Relaxed structures: P4/nmm Ba2OTe(001) on P63mc CdSe(10-10)

6 cells of Ba2OTe(001) on 5 of CdSe(10-10), with [110] along [0001]; the film is strained by +1.2% and −1.1% in the plane and +0.2% along its normal. The learned potential PET-MAD placed the film on the substrate, for up to three pairs of terminations. DFT then relaxed up to 6 Å on each side of the interface, with the rest of the substrate held and the rest of the film rigid, and the same atoms of each slab alone.

The interface (48 Ba, 60 Cd, 24 O, 60 Se and 24 Te atoms), relaxed in r2SCAN+rVV10:
216
Lattice="0 7.0487 0 -21.6423 0 0 0 0 53.76" pbc="T T F"
Se -19.479 4.154 7.13
Se -15.15 4.154 7.13
Se -10.822 4.154 7.13
Se -6.494 4.154 7.13
Se -2.165 4.154 7.13
Cd -19.475 6.536 7.967
Cd -15.146 6.536 7.967
Cd -10.818 6.536 7.967
Cd -6.49 6.536 7.967
Cd -2.161 6.536 7.967
Cd -17.314 3.524 8.479
Cd -12.985 3.524 8.479
Cd -8.657 3.524 8.479
Cd -4.328 3.524 8.479
Cd 0 3.524 8.479
Se -17.313 0.805 8.598
Se -12.984 0.805 8.598
Se -8.656 0.805 8.598
Se -4.327 0.805 8.598
Se 0.001 0.805 8.598
Se -17.314 4.354 11.033
Se -12.986 4.354 11.033
Se -8.658 4.354 11.033
Se -4.329 4.354 11.033
Se -0.001 4.354 11.033
Cd -17.313 7.003 11.118
Cd -12.984 7.003 11.118
Cd -8.656 7.003 11.118
Cd -4.328 7.003 11.118
Cd 0.001 7.003 11.118
Se -19.478 0.87 12.31
Se -15.15 0.87 12.31
Se -10.821 0.87 12.31
Se -6.493 0.87 12.31
Se -2.164 0.87 12.31
Cd -19.478 3.523 12.31
Cd -15.15 3.523 12.31
Cd -10.821 3.523 12.31
Cd -6.493 3.523 12.31
Cd -2.164 3.523 12.31
Se -19.478 4.394 14.809
Se -15.15 4.394 14.809
Se -10.821 4.394 14.809
Se -6.493 4.394 14.809
Se -2.164 4.394 14.809
Cd -19.478 7.047 14.809
Cd -15.15 7.047 14.809
Cd -10.821 7.047 14.809
Cd -6.493 7.047 14.809
Cd -2.164 7.047 14.809
Se -17.314 0.87 16.059
Se -12.985 0.87 16.059
Se -8.657 0.87 16.059
Se -4.329 0.87 16.059
Se 0 0.87 16.059
Cd -17.314 3.523 16.059
Cd -12.985 3.523 16.059
Cd -8.657 3.523 16.059
Cd -4.329 3.523 16.059
Cd 0 3.523 16.059
Se -17.314 4.394 18.558
Se -12.985 4.394 18.558
Se -8.657 4.394 18.558
Se -4.329 4.394 18.558
Se 0 4.394 18.558
Cd -17.314 7.047 18.558
Cd -12.985 7.047 18.558
Cd -8.657 7.047 18.558
Cd -4.329 7.047 18.558
Cd 0 7.047 18.558
Se -19.478 0.87 19.807
Se -15.15 0.87 19.807
Se -10.821 0.87 19.807
Se -6.493 0.87 19.807
Se -2.164 0.87 19.807
Cd -19.478 3.523 19.807
Cd -15.15 3.523 19.807
Cd -10.821 3.523 19.807
Cd -6.493 3.523 19.807
Cd -2.164 3.523 19.807
Se -19.478 4.394 22.307
Se -15.15 4.394 22.307
Se -10.821 4.394 22.307
Se -6.493 4.394 22.307
Se -2.164 4.394 22.307
Cd -19.478 7.047 22.307
Cd -15.15 7.047 22.307
Cd -10.821 7.047 22.307
Cd -6.493 7.047 22.307
Cd -2.164 7.047 22.307
Se -12.982 0.917 23.458
Se -8.671 0.873 23.516
Se -4.313 0.871 23.518
Se -0.003 0.917 23.458
Cd -21.614 3.547 23.487
Cd -13.014 3.549 23.49
Se -17.315 0.819 23.578
Cd -8.627 3.526 23.57
Cd -4.359 3.525 23.572
Cd -17.314 3.502 23.755
Cd -21.558 0.174 25.959
Cd -13.071 0.171 25.958
Se -21.561 4.513 25.958
Se -13.077 4.511 25.963
Cd -17.319 6.775 26.028
Cd -8.786 7.025 26.014
Cd -4.197 7.016 26.016
Se -4.446 4.344 26.126
Se -8.544 4.351 26.121
Cd -2.117 3.247 26.337
Cd -10.872 3.254 26.334
Se -17.322 4.124 26.391
Se -6.491 0.609 27.07
Se -19.408 0.633 27.319
Se -15.227 0.634 27.31
Se -10.906 0.881 27.277
Se -2.08 0.875 27.283
Cd -19.788 3.22 27.432
Cd -14.862 3.222 27.432
Cd -6.501 3.158 27.509
Ba -21.005 6.445 30
Ba -13.669 6.442 30.004
Ba -17.332 2.634 30.059
Ba -10.112 2.778 30.071
Ba -2.918 2.776 30.067
Ba -6.518 6.391 30.1
Te -20.885 2.999 30.198
Te -13.782 2.997 30.204
Te -6.515 2.958 30.372
Te -17.333 6.197 30.551
Te -10.064 6.258 30.571
Te -2.969 6.258 30.569
O -20.965 6.393 32.446
O -17.337 2.744 32.462
O -10.152 2.781 32.464
O -2.877 2.78 32.46
O -13.71 6.394 32.451
O -6.515 6.39 32.542
Ba -19.128 4.564 33.315
Ba -15.547 4.566 33.318
Ba -19.13 1.006 33.394
Ba -15.55 1.006 33.397
Ba -11.917 1.03 33.416
Ba -8.345 1.024 33.419
Ba -4.689 1.032 33.417
Ba -1.119 1.022 33.415
Ba -11.938 4.589 33.355
Ba -8.336 4.575 33.387
Ba -4.702 4.579 33.385
Ba -1.098 4.583 33.353
O -20.948 2.787 34.268
O -13.734 2.787 34.268
O -6.52 2.787 34.268
O -17.341 6.311 34.268
O -10.127 6.311 34.268
O -2.913 6.311 34.268
Te -17.341 2.787 36.356
Te -10.127 2.787 36.356
Te -2.913 2.787 36.356
Te -20.948 6.311 36.356
Te -13.734 6.311 36.356
Te -6.52 6.311 36.356
Ba -20.948 2.787 36.711
Ba -13.734 2.787 36.711
Ba -6.52 2.787 36.711
Ba -17.341 6.311 36.711
Ba -10.127 6.311 36.711
Ba -2.913 6.311 36.711
Ba -17.341 2.787 40.031
Ba -10.127 2.787 40.031
Ba -2.913 2.787 40.031
Ba -20.948 6.311 40.031
Ba -13.734 6.311 40.031
Ba -6.52 6.311 40.031
Te -20.948 2.787 40.385
Te -13.734 2.787 40.385
Te -6.52 2.787 40.385
Te -17.341 6.311 40.385
Te -10.127 6.311 40.385
Te -2.913 6.311 40.385
O -17.341 2.787 42.474
O -10.127 2.787 42.474
O -2.913 2.787 42.474
O -20.948 6.311 42.474
O -13.734 6.311 42.474
O -6.52 6.311 42.474
Ba -15.541 1.023 43.347
Ba -8.327 1.023 43.347
Ba -1.113 1.023 43.347
Ba -19.148 4.547 43.347
Ba -11.934 4.547 43.347
Ba -4.72 4.547 43.347
Ba -19.152 1.023 43.352
Ba -11.938 1.023 43.352
Ba -4.723 1.023 43.352
Ba -15.544 4.547 43.352
Ba -8.33 4.547 43.352
Ba -1.116 4.547 43.352
O -20.941 2.791 44.252
O -13.727 2.791 44.252
O -6.513 2.791 44.252
O -17.334 6.315 44.252
O -10.12 6.315 44.252
O -2.906 6.315 44.252
Te -17.332 2.791 46.312
Te -10.118 2.791 46.312
Te -2.904 2.791 46.312
Te -20.939 6.315 46.312
Te -13.725 6.315 46.312
Te -6.511 6.315 46.312
Ba -20.943 2.791 46.633
Ba -13.729 2.791 46.633
Ba -6.515 2.791 46.633
Ba -17.336 6.315 46.633
Ba -10.122 6.315 46.633
Ba -2.908 6.315 46.633

The strained slab of P4/nmm Ba2OTe(001) alone (48 Ba, 24 O and 24 Te atoms), relaxed in r2SCAN+rVV10:
96
Lattice="0 7.0487 0 -21.6423 0 0 0 0 30.24" pbc="T T F"
Ba -17.344 2.777 6.858
Ba -10.13 2.777 6.858
Ba -2.916 2.777 6.858
Ba -20.951 6.302 6.858
Ba -13.737 6.302 6.858
Ba -6.523 6.302 6.858
Te -20.949 2.777 7.176
Te -13.735 2.777 7.176
Te -6.521 2.777 7.176
Te -17.342 6.301 7.176
Te -10.128 6.301 7.176
Te -2.914 6.301 7.176
O -17.343 2.779 9.241
O -10.129 2.779 9.241
O -2.915 2.779 9.241
O -20.95 6.304 9.241
O -13.736 6.304 9.241
O -6.522 6.304 9.241
Ba -19.148 1.016 10.142
Ba -15.541 1.015 10.142
Ba -11.934 1.016 10.142
Ba -8.327 1.015 10.142
Ba -4.72 1.016 10.142
Ba -1.113 1.015 10.142
Ba -19.148 4.539 10.142
Ba -15.541 4.54 10.142
Ba -11.934 4.539 10.142
Ba -8.326 4.54 10.142
Ba -4.72 4.539 10.142
Ba -1.113 4.54 10.142
O -20.953 2.778 11.017
O -13.739 2.778 11.017
O -6.525 2.778 11.017
O -17.346 6.302 11.017
O -10.132 6.302 11.017
O -2.917 6.302 11.017
Te -17.346 2.778 13.106
Te -10.132 2.778 13.106
Te -2.917 2.778 13.106
Te -20.953 6.302 13.106
Te -13.739 6.302 13.106
Te -6.525 6.302 13.106
Ba -20.953 2.778 13.46
Ba -13.739 2.778 13.46
Ba -6.525 2.778 13.46
Ba -17.346 6.302 13.46
Ba -10.132 6.302 13.46
Ba -2.917 6.302 13.46
Ba -17.346 2.778 16.78
Ba -10.132 2.778 16.78
Ba -2.917 2.778 16.78
Ba -20.953 6.302 16.78
Ba -13.739 6.302 16.78
Ba -6.525 6.302 16.78
Te -20.953 2.778 17.135
Te -13.739 2.778 17.135
Te -6.525 2.778 17.135
Te -17.346 6.302 17.135
Te -10.132 6.302 17.135
Te -2.917 6.302 17.135
O -17.346 2.778 19.223
O -10.132 2.778 19.223
O -2.917 2.778 19.223
O -20.953 6.302 19.223
O -13.739 6.302 19.223
O -6.525 6.302 19.223
Ba -19.156 1.014 20.102
Ba -15.546 1.014 20.097
Ba -11.942 1.014 20.102
Ba -8.332 1.014 20.097
Ba -4.728 1.014 20.102
Ba -1.118 1.014 20.097
Ba -19.153 4.538 20.097
Ba -15.549 4.538 20.102
Ba -11.939 4.538 20.097
Ba -8.335 4.538 20.102
Ba -4.725 4.538 20.097
Ba -1.121 4.538 20.102
O -20.946 2.782 21.002
O -13.732 2.782 21.002
O -6.518 2.782 21.002
O -17.339 6.306 21.002
O -10.125 6.306 21.002
O -2.911 6.306 21.002
Te -17.337 2.782 23.061
Te -10.123 2.782 23.061
Te -2.909 2.782 23.061
Te -20.944 6.306 23.061
Te -13.73 6.306 23.061
Te -6.516 6.306 23.061
Ba -20.948 2.782 23.382
Ba -13.734 2.782 23.382
Ba -6.52 2.782 23.382
Ba -17.341 6.306 23.382
Ba -10.127 6.306 23.382
Ba -2.913 6.306 23.382
